Relaxed structures: Fm-3m RbH(100) on P63/mmc WSe2(0001)

5 cells of RbH(100) on 9 of WSe2(0001), with [001] along [1-100]; the film is strained by −0.4% and −4.1% in the plane and +0.5% along its normal. The learned potential PET-MAD placed the film on the substrate, for up to three pairs of terminations. DFT then relaxed up to 6 Å on each side of the interface, with the rest of the substrate held and the rest of the film rigid, and the same atoms of each slab alone.

The interface (35 H, 35 Rb, 72 Se and 36 W atoms), relaxed in r2SCAN+rVV10:
178
Lattice="0 5.7146 0 -14.8469 -2.8573 0 0 0 57.6" pbc="T T F"
Se -13.191 -1.912 6.579
Se -14.841 0.946 6.579
Se -11.541 0.946 6.579
Se -8.242 0.946 6.579
Se -4.942 0.946 6.579
Se -1.643 0.946 6.579
Se -9.892 3.803 6.579
Se -6.592 3.803 6.579
Se -3.293 3.803 6.579
W -14.843 -0.959 8.243
W -11.544 -0.959 8.243
W -8.245 -0.959 8.243
W -13.194 1.898 8.243
W -9.894 1.898 8.243
W -6.595 1.898 8.243
W -3.296 1.898 8.243
W -4.945 4.755 8.243
W -1.646 4.755 8.243
Se -13.193 -1.912 9.903
Se -14.843 0.945 9.903
Se -11.544 0.945 9.903
Se -8.245 0.945 9.903
Se -4.945 0.945 9.903
Se -1.646 0.945 9.903
Se -9.894 3.803 9.903
Se -6.595 3.802 9.903
Se -3.296 3.803 9.903
Se -11.548 -0.952 13.219
Se -8.248 -0.952 13.219
Se -4.949 -0.952 13.219
Se -13.197 1.905 13.219
Se -9.898 1.905 13.219
Se -6.599 1.905 13.219
Se -3.299 1.905 13.219
Se 0 1.905 13.219
Se -1.65 4.762 13.219
W -13.197 -1.905 14.885
W -9.898 -1.905 14.885
W -11.548 0.952 14.885
W -8.248 0.952 14.885
W -4.949 0.952 14.885
W -1.65 0.952 14.885
W -6.599 3.81 14.885
W -3.299 3.81 14.885
W 0 3.81 14.885
Se -11.548 -0.952 16.552
Se -8.248 -0.952 16.552
Se -4.949 -0.952 16.552
Se -13.197 1.905 16.552
Se -9.898 1.905 16.552
Se -6.599 1.905 16.552
Se -3.299 1.905 16.552
Se 0 1.905 16.552
Se -1.65 4.762 16.552
Se -13.197 -1.905 19.761
Se -9.898 -1.905 19.761
Se -11.548 0.952 19.761
Se -8.248 0.952 19.761
Se -4.949 0.952 19.761
Se -1.65 0.952 19.761
Se -6.599 3.81 19.761
Se -3.299 3.81 19.761
Se 0 3.81 19.761
W -11.548 -0.952 21.427
W -8.248 -0.952 21.427
W -4.949 -0.952 21.427
W -13.197 1.905 21.427
W -9.898 1.905 21.427
W -6.599 1.905 21.427
W -3.299 1.905 21.427
W 0 1.905 21.427
W -1.65 4.762 21.427
Se -13.197 -1.905 23.093
Se -9.898 -1.905 23.093
Se -11.548 0.952 23.093
Se -8.248 0.952 23.093
Se -4.949 0.952 23.093
Se -1.65 0.952 23.093
Se -6.599 3.81 23.093
Se -3.299 3.81 23.093
Se 0 3.81 23.093
Se -11.563 -0.974 26.381
Se -8.266 -0.974 26.382
Se -13.213 1.883 26.38
Se -9.913 1.883 26.383
Se -6.613 1.883 26.379
Se -3.313 1.883 26.381
Se -0.015 1.884 26.381
Se -4.965 4.74 26.379
Se -1.666 4.74 26.383
W -13.213 -1.926 28.047
W -11.564 0.929 28.048
W -8.26 0.93 28.048
W -4.963 0.93 28.046
W -1.663 0.932 28.049
W -9.916 3.789 28.049
W -6.615 3.788 28.046
W -3.318 3.787 28.048
W -0.014 3.787 28.048
Se -11.568 -0.974 29.719
Se -8.264 -0.978 29.716
Se -13.212 1.89 29.713
Se -9.912 1.877 29.713
Se -6.608 1.888 29.715
Se -3.315 1.879 29.717
Se -0.011 1.883 29.719
Se -4.971 4.745 29.715
Se -1.667 4.734 29.712
H -13.243 -2.408 33.046
Rb -13.244 0.439 33
Rb -7.31 0.455 33.001
Rb -1.369 0.476 32.983
Rb -10.27 3.332 32.985
Rb -4.332 3.308 33.004
H -10.276 0.464 33.065
H -4.338 0.454 33.063
H -7.304 3.314 33.065
H -1.366 3.321 33.069
Rb -13.227 -2.411 36.008
H -13.227 0.446 36.007
Rb -4.318 0.449 36.012
Rb -10.257 0.455 36.013
H -7.288 0.45 36.008
H -1.35 0.454 36.002
H -10.259 3.311 36.002
Rb -7.289 3.308 36.016
H -4.32 3.306 36.009
Rb -1.349 3.312 36.015
H -13.224 -2.411 39.001
Rb -13.224 0.446 39.001
H -10.255 0.446 39.001
Rb -7.286 0.446 39.001
H -4.316 0.446 39.001
Rb -1.347 0.446 39.001
Rb -10.255 3.304 39.001
H -7.286 3.304 39.001
Rb -4.316 3.304 39.001
H -1.347 3.304 39.001
Rb -13.224 -2.411 41.996
H -13.224 0.446 41.996
Rb -10.255 0.446 41.996
H -7.286 0.446 41.996
Rb -4.316 0.446 41.996
H -1.347 0.446 41.996
H -10.255 3.304 41.996
Rb -7.286 3.304 41.996
H -4.316 3.304 41.996
Rb -1.347 3.304 41.996
H -13.224 -2.411 44.992
Rb -13.224 0.446 44.992
H -10.255 0.446 44.992
Rb -7.286 0.446 44.992
H -4.316 0.446 44.992
Rb -1.347 0.446 44.992
Rb -10.255 3.304 44.992
H -7.286 3.304 44.992
Rb -4.316 3.304 44.992
H -1.347 3.304 44.992
Rb -13.214 -2.403 47.985
H -13.226 0.449 47.999
H -7.288 0.449 47.999
H -1.349 0.449 47.999
Rb -10.245 0.454 47.985
Rb -4.306 0.454 47.985
H -10.257 3.306 47.999
Rb -7.275 3.311 47.985
H -4.318 3.306 47.999
Rb -1.337 3.311 47.985
H -13.232 -2.418 50.9
H -10.262 0.439 50.9
H -4.324 0.439 50.9
H -7.293 3.297 50.9
H -1.354 3.297 50.9
Rb -13.226 0.444 50.982
Rb -7.288 0.443 50.982
Rb -1.349 0.444 50.982
Rb -10.257 3.301 50.982
Rb -4.318 3.301 50.982

The strained slab of Fm-3m RbH(100) alone (35 H and 35 Rb atoms), relaxed in r2SCAN+rVV10:
70
Lattice="0 5.7146 0 -14.8469 -2.8573 0 0 0 32" pbc="T T F"
Rb -13.228 0.433 7.018
Rb -7.291 0.434 7.016
Rb -1.35 0.436 7.019
Rb -10.26 3.296 7.018
Rb -4.319 3.292 7.014
H -13.236 -2.43 7.097
H -10.271 0.436 7.098
H -4.327 0.43 7.096
H -7.296 3.288 7.097
H -1.358 3.288 7.099
Rb -13.208 -2.424 10.029
H -13.216 0.43 10.009
Rb -10.236 0.441 10.024
H -7.278 0.431 9.997
Rb -4.301 0.435 10.023
H -1.338 0.433 10.008
H -10.243 3.296 10.008
Rb -7.267 3.289 10.028
H -4.306 3.289 10.008
Rb -1.331 3.293 10.028
H -13.205 -2.424 13.005
Rb -13.205 0.434 13.005
H -10.236 0.434 13.005
Rb -7.267 0.434 13.005
H -4.297 0.433 13.005
Rb -1.328 0.434 13.005
Rb -10.236 3.291 13.005
H -7.267 3.291 13.005
Rb -4.297 3.291 13.005
H -1.328 3.291 13.005
Rb -13.205 -2.424 16.001
H -13.205 0.434 16.001
Rb -10.236 0.434 16.001
H -7.267 0.434 16.001
Rb -4.297 0.433 16.001
H -1.328 0.434 16.001
H -10.236 3.291 16.001
Rb -7.267 3.291 16.001
H -4.297 3.291 16.001
Rb -1.328 3.291 16.001
H -13.205 -2.424 18.996
Rb -13.205 0.434 18.996
H -10.236 0.434 18.996
Rb -7.267 0.434 18.996
H -4.297 0.433 18.996
Rb -1.328 0.434 18.996
Rb -10.236 3.291 18.996
H -7.267 3.291 18.996
Rb -4.297 3.291 18.996
H -1.328 3.291 18.996
Rb -13.195 -2.416 21.989
H -13.207 0.436 22.003
Rb -10.226 0.441 21.989
H -7.269 0.436 22.003
Rb -4.287 0.441 21.989
H -1.33 0.436 22.003
H -10.238 3.293 22.003
Rb -7.256 3.298 21.989
H -4.299 3.293 22.003
Rb -1.317 3.298 21.989
H -13.213 -2.431 24.904
H -10.243 0.427 24.904
H -4.305 0.427 24.904
H -7.274 3.284 24.904
H -1.335 3.284 24.904
Rb -13.207 0.431 24.986
Rb -7.269 0.431 24.986
Rb -1.33 0.431 24.986
Rb -10.238 3.288 24.986
Rb -4.299 3.288 24.986
